Relaxed structures: amorphous Fe76Co14B5P5

A learned potential made each cell by melting and quenching, and DFT then relaxed it at 0 K.

A cell of the glass, with its volume free (5 B, 14 Co, 76 Fe and 5 P atoms), relaxed in r2SCAN:
100
Lattice="10.5007 0 0 0 10.5007 0 0 0 10.5007" pbc="T T T"
Fe 3.61 3.525 0.138
Fe 2.213 1.407 0.235
Fe 3.776 9.998 0.477
Fe 9.96 1.935 0.616
Fe 9.138 4.487 0.639
Fe 7.464 2.75 0.716
Fe 2.243 5.708 0.68
Fe 4.403 7.506 0.737
Fe 0.427 10.235 0.882
Co 8.117 0.443 1.02
Fe 6.395 8.945 0.996
Co 7.835 6.859 1.072
Fe 6.5 5.055 1.426
Fe 2.102 8.202 1.358
Fe 5.885 0.742 1.578
Fe 8.819 8.86 1.634
Co 10.173 6.533 1.72
Co 5.294 3.024 1.891
Fe 4.284 5.262 2.036
Fe 3.652 1.397 2.246
B 9.226 2.792 2.309
Fe 2.645 3.628 2.301
Fe 0.339 4.278 2.251
Fe 0.928 1.977 2.549
Fe 2.006 10.282 2.694
Fe 8.459 4.687 2.868
P 3.691 7.309 2.895
Fe 4.513 9.427 2.871
Fe 9.525 0.586 2.953
Co 1.789 6.167 2.972
Fe 5.967 7.222 2.977
Fe 0.162 8.547 3.012
Fe 7.174 10.023 3.222
Fe 7.334 2.303 3.394
Fe 8.24 7.14 3.634
Co 6.224 4.631 3.711
Fe 5.285 1.022 4.062
Fe 4.369 3.225 4.13
Fe 10.265 5.97 4.115
Fe 2.171 8.333 4.178
Fe 9.868 3.184 4.344
Fe 1.583 4.18 4.424
Fe 3.837 5.582 4.436
Fe 2.425 1.871 4.518
Fe 8.922 9.304 4.682
Fe 0.754 10.463 4.834
Fe 3.408 10.226 4.989
Fe 8.256 4.851 5.236
Fe 4.33 7.87 5.249
Fe 6.612 8.611 5.163
Fe 6.184 6.25 5.344
Fe 8.987 1.131 5.352
Co 1.981 6.495 5.629
Fe 0.138 7.986 5.555
Fe 6.811 0.401 5.756
P 4.928 4.342 6.049
Fe 6.686 2.781 6.05
Fe 4.126 1.852 6.333
Fe 0.714 2.239 6.267
Fe 0.113 5.182 6.286
Fe 8.461 7.051 6.27
Fe 2.672 4.137 6.547
Co 8.989 3.285 6.782
Fe 5.05 9.63 6.842
P 2.206 0.48 6.93
Fe 2.414 8.543 6.99
Fe 10.473 10.137 7.106
Fe 4.005 6.309 7.248
Fe 8.139 9.271 7.174
Fe 6.735 5.013 7.354
Fe 6.239 7.523 7.544
B 1.712 6.097 7.595
P 5.797 1.201 7.717
Fe 8.453 1.18 7.685
Fe 0.114 7.779 7.937
Fe 0.73 3.831 8.05
Co 8.964 5.487 8.03
Fe 4.7 3.611 8.273
Co 2.537 2.301 8.467
Co 3.802 0.259 8.63
Fe 6.96 2.759 8.806
Co 0.228 1.408 8.939
Co 2.67 4.863 8.908
Fe 8.401 7.702 9.038
Fe 4.463 8.47 8.999
Fe 9.201 3.36 9.157
Fe 1.628 9.734 9.189
Fe 2.42 7.33 9.272
Fe 0.423 5.743 9.422
Fe 9.359 9.95 9.415
Fe 6.702 10.433 9.523
B 8.456 1.428 9.729
Co 7.209 5.115 9.671
Fe 4.717 5.657 9.681
P 6.314 7.304 9.888
Fe 4.977 1.682 10.108
B 9.172 6.283 10.236
B 5.716 3.729 10.294
Fe 0.11 7.983 10.446
Fe 1.088 3.547 10.488

A cell of the glass, with its volume free (5 B, 14 Co, 76 Fe and 5 P atoms), relaxed in r2SCAN:
100
Lattice="10.503 0 0 0 10.503 0 0 0 10.503" pbc="T T T"
Fe 9.748 4.357 0.54
Fe 4.185 6.776 0.494
Co 6.455 7.382 0.551
Fe 9.016 0.12 0.716
Fe 5.927 3.2 0.656
Fe 4.909 9.354 0.939
Fe 2.505 0.342 1.023
P 8.629 7.896 0.992
Fe 0.483 8.59 0.958
Fe 0.532 2.043 1.182
Fe 1.807 6.467 1.313
Fe 8.295 2.407 1.434
Fe 6.305 0.892 1.561
Fe 1.925 4.17 1.817
Fe 3.697 2.55 1.872
Co 7.64 4.763 1.863
Co 4.865 4.959 1.91
Fe 9.965 6.3 2.125
Co 7.037 9.2 2.166
Fe 3.086 8.705 2.316
Co 0.789 10.332 2.449
B 8.153 0.329 2.53
P 4.153 0.506 2.609
Fe 5.206 7.354 2.612
Fe 10.067 3.696 2.737
Fe 9.377 9.016 2.806
Co 5.868 3.052 3.012
Fe 7.707 7.001 3.07
Co 3.2 6.331 3.165
Fe 9.68 1.228 3.48
Fe 1.655 2.303 3.497
Fe 1.201 7.896 3.456
Fe 6.848 0.992 3.86
Fe 3.672 4.129 3.929
Fe 1.056 5.253 3.874
Fe 8.037 3.083 3.988
Fe 5.27 9.668 3.963
Co 8.855 5.18 4.227
Fe 2.406 10.311 4.188
Fe 6.334 5.099 4.386
Fe 9.673 7.27 4.525
P 6.106 7.621 4.63
Fe 4.032 1.799 4.747
Fe 7.868 9.276 4.764
Fe 3.527 8.155 4.878
Fe 10.394 9.711 4.881
Fe 10.225 3.169 5.075
Fe 6.208 2.909 5.452
Fe 2.706 5.962 5.588
Fe 1.058 1.25 5.705
Fe 2.026 3.602 5.656
Fe 8.776 1.236 5.916
Fe 6.423 0.453 6.052
Fe 10.467 5.379 6.066
Co 4.967 6.303 6.097
Fe 7.7 6.648 6.062
Fe 1.003 7.714 6.059
B 9.203 8.363 6.135
Fe 4.095 10.325 6.228
Fe 4.183 3.913 6.478
Fe 8.388 3.988 6.517
Fe 5.583 8.536 6.635
Co 1.954 9.784 6.653
B 5.005 1.806 6.786
Fe 3.012 1.814 7.332
Fe 6.249 4.761 7.349
Co 10.129 9.668 7.305
Fe 3.205 7.854 7.443
Fe 7.709 9.185 7.385
Fe 7.143 2.204 7.608
Fe 0.699 3.178 7.57
Fe 1.622 5.561 7.686
Fe 9.523 7.013 7.668
P 0.829 0.97 8.015
B 7.961 5.535 8.09
Fe 5.516 0.367 8.285
B 2.814 3.737 8.267
Fe 4.091 5.555 8.383
Fe 8.719 0.494 8.541
Fe 6.78 7.195 8.493
Fe 9.777 4.719 8.555
Fe 1.054 8.336 8.581
Fe 4.971 2.972 8.705
Fe 2.996 10.35 8.796
Fe 4.926 8.62 9.042
Fe 9.18 8.684 9.431
Co 7.722 3.759 9.46
P 2.439 6.657 9.491
Fe 9.772 2.358 9.576
Fe 2.186 2.129 9.678
Fe 7.069 1.459 9.906
Fe 1.351 4.356 9.859
Fe 6.023 5.307 9.917
Fe 0.172 6.566 9.995
Fe 0.567 10.464 9.988
Co 8.381 6.119 10.081
Co 6.989 9.563 10.064
Fe 4.486 1.18 10.367
Fe 3.716 4.109 10.436
Fe 2.652 8.674 10.402

A cell of the glass, with its volume free (5 B, 14 Co, 76 Fe and 5 P atoms), relaxed in r2SCAN:
100
Lattice="10.5041 0 0 0 10.5041 0 0 0 10.5041" pbc="T T T"
P 5.947 8.124 0.06
Fe 6.494 3.877 0.313
Fe 1.261 7.684 0.267
Co 8.772 3.031 0.356
Fe 9.059 0.559 0.456
Fe 4.145 4.624 0.544
Fe 9.417 8.682 0.806
Fe 8.225 5.428 0.864
Co 0.856 9.959 0.881
Fe 0.62 2.014 0.984
Fe 1.679 4.668 1.083
Fe 6.993 1.674 1.194
Fe 2.998 9.159 1.312
Fe 3.05 2.408 1.572
Fe 7.499 7.506 1.674
Fe 4.799 0.416 1.898
Fe 10.026 4.133 1.927
Fe 10.212 6.651 1.897
Fe 3.147 6.76 1.97
Fe 5.147 8.385 2.047
Fe 5.242 2.982 2.176
Fe 7.516 9.989 2.349
Fe 5.856 5.608 2.355
Co 2.135 0.496 2.636
Fe 9.016 1.867 2.721
Fe 7.552 3.772 2.705
Fe 10.125 10.361 2.723
Fe 3.487 4.438 2.869
Fe 1.243 8.209 3.025
Fe 1.437 2.952 3.334
Co 1.059 5.424 3.348
Fe 9.127 8.276 3.426
Fe 6.655 1.512 3.527
Fe 8.528 5.936 3.523
B 4.726 7.03 3.658
Fe 3.572 8.925 3.794
Fe 6.67 8.016 3.938
Fe 3.966 1.678 4.065
Co 5.58 10.071 4.097
Co 9.701 3.849 4.241
B 4.634 5.43 4.369
Fe 5.658 3.574 4.545
Fe 2.774 6.492 4.484
Fe 0.099 1.464 4.652
Fe 8.294 10.321 4.747
P 2.119 0.063 4.822
B 7.719 4.247 4.765
Fe 6.575 5.88 4.989
Fe 0.121 9.409 4.978
Fe 3.142 3.962 5.09
Fe 8.28 2.337 5.222
Fe 0.159 6.861 5.318
Fe 0.94 4.499 5.545
Fe 8.289 7.786 5.738
Co 6.187 1.251 5.773
Fe 4.749 7.593 5.834
Fe 2.175 8.421 5.865
Fe 2.031 1.932 6.106
Fe 4.085 10.466 6.068
Co 8.852 5.203 6.16
Co 6.39 9.265 6.202
Co 4.674 5.051 6.45
Fe 4.525 2.559 6.629
Fe 10.069 0.642 6.844
Fe 6.92 3.722 6.793
Fe 2.534 6.172 6.86
Fe 10.056 3.128 6.977
Co 10.19 8.812 7.118
P 7.875 1.138 7.226
Fe 6.723 6.119 7.461
Fe 1.825 10.23 7.484
Fe 2.35 3.8 7.558
Fe 0.34 5.364 7.729
Fe 9.065 6.905 7.805
Fe 3.758 8.845 7.871
Fe 5.694 0.417 8.068
P 4.481 6.493 8.163
Co 3.505 1.322 8.268
Fe 1.316 7.727 8.331
Fe 6.11 8.351 8.329
P 1.201 1.843 8.424
Fe 8.375 9.647 8.472
Fe 5.129 3.957 8.659
Fe 9.461 1.761 8.921
Fe 8.271 4.587 8.852
Fe 7.124 2.057 9.219
Co 0.229 10.079 9.227
B 9.893 8.195 9.271
Fe 2.325 5.593 9.364
Fe 0.297 3.768 9.585
B 2.378 9.176 9.633
Co 7.96 7.391 9.732
Fe 2.678 3.115 9.818
Fe 5.997 5.982 9.976
Fe 10.204 6.111 9.95
Fe 4.463 9.885 9.979
Fe 3.72 7.469 10.089
Fe 4.899 1.96 10.315
Fe 2.535 0.708 10.42
Fe 6.838 10.175 10.399

A cell of the glass, with its volume free (5 B, 14 Co, 76 Fe and 5 P atoms), relaxed in r2SCAN:
100
Lattice="10.5037 0 0 0 10.5037 0 0 0 10.5037" pbc="T T T"
Co 8.881 7.102 0.032
Fe 2.915 2.594 0.215
Fe 7.085 2.932 0.362
Fe 1.669 8.95 0.379
Fe 5.907 9.543 0.427
Fe 3.267 5.051 0.616
Fe 7.389 5.295 0.798
P 8.259 9.345 0.849
P 4.946 3.502 0.921
Fe 5.002 1.202 0.962
Fe 0.845 5.805 1.042
Co 2.201 0.799 1.541
Co 0.528 2.474 1.49
B 1.823 4.017 1.519
Fe 3.732 9.592 1.599
Fe 10.277 0.18 1.754
Co 7.688 1.015 1.857
Fe 5.175 5.643 1.865
Fe 10.127 8.217 1.863
Fe 8.733 3.574 2.042
Fe 7.353 7.596 2.009
Fe 2.777 7.284 2.103
Fe 9.269 5.864 2.164
P 5.148 7.945 2.219
Fe 3.446 2.975 2.623
Fe 6.246 2.638 2.774
Fe 1.718 9.339 3.048
Fe 5.825 10.222 2.979
Fe 0.501 4.02 3.184
Fe 2.784 5.152 3.233
Fe 7.122 5.486 3.336
Fe 8.373 9.648 3.251
Fe 3.53 0.737 3.409
Fe 0.561 6.667 3.425
Fe 9.159 1.964 3.632
Fe 1.069 1.216 3.886
Co 4.722 6.53 4.041
Fe 8.717 7.372 4.145
Fe 3.968 8.94 4.087
Co 5.005 4.183 4.417
Fe 6.48 8.218 4.54
Fe 10.411 9.133 4.516
Fe 7.151 0.768 4.671
Fe 9.275 5.147 4.742
Fe 2.45 7.166 4.697
B 9.218 0.303 4.757
Fe 4.982 1.828 4.791
Co 2.541 3.027 4.797
Fe 7.416 3.448 4.761
Fe 1.286 5.122 5.216
Fe 10.401 3.118 5.55
Fe 2.849 0.649 5.735
Fe 6.593 5.937 5.679
P 0.243 7.087 5.731
Fe 5.415 9.984 5.862
Co 3.714 5.313 6.018
Fe 1.867 8.943 6.045
Fe 8.293 9.448 6.063
Fe 0.143 0.492 6.154
Fe 4.268 7.729 6.231
Fe 8.577 1.674 6.354
B 1.523 2.026 6.497
Fe 6.296 2.315 6.663
Fe 3.955 3.027 6.672
Fe 8.657 7.04 6.679
Co 8.302 4.241 6.853
B 3.562 9.585 7.024
Co 1.754 3.926 7.103
Fe 6.527 7.928 7.18
Fe 2.04 6.432 7.349
Fe 5.782 4.504 7.43
Fe 10.313 5.236 7.449
Fe 10.413 8.675 7.514
Fe 4.412 0.833 7.582
Fe 6.893 0.208 7.719
Fe 1.605 0.066 7.929
Fe 10.403 2.543 8.028
Co 9.339 0.422 8.253
Fe 4.675 6.572 8.263
Fe 2.557 2.158 8.461
Fe 2.614 8.433 8.521
Fe 5.021 9.107 8.548
Fe 7.798 2.766 8.571
Fe 7.566 5.878 8.563
Fe 3.448 4.486 8.654
Fe 8.09 8.68 8.795
Fe 5.224 2.513 9.126
Co 0.151 6.921 9.17
B 5.453 0.453 9.423
Fe 1.166 4.02 9.728
P 2.301 6.494 9.72
Co 3.44 0.042 9.841
Fe 5.575 4.984 9.829
Fe 10.084 9.521 9.947
Fe 7.489 0.596 10.01
Fe 1.003 1.021 10.013
Fe 9.353 4.555 10.014
Fe 6.324 7.316 10.157
Fe 9.37 2.101 10.403
Co 4.026 7.803 10.5
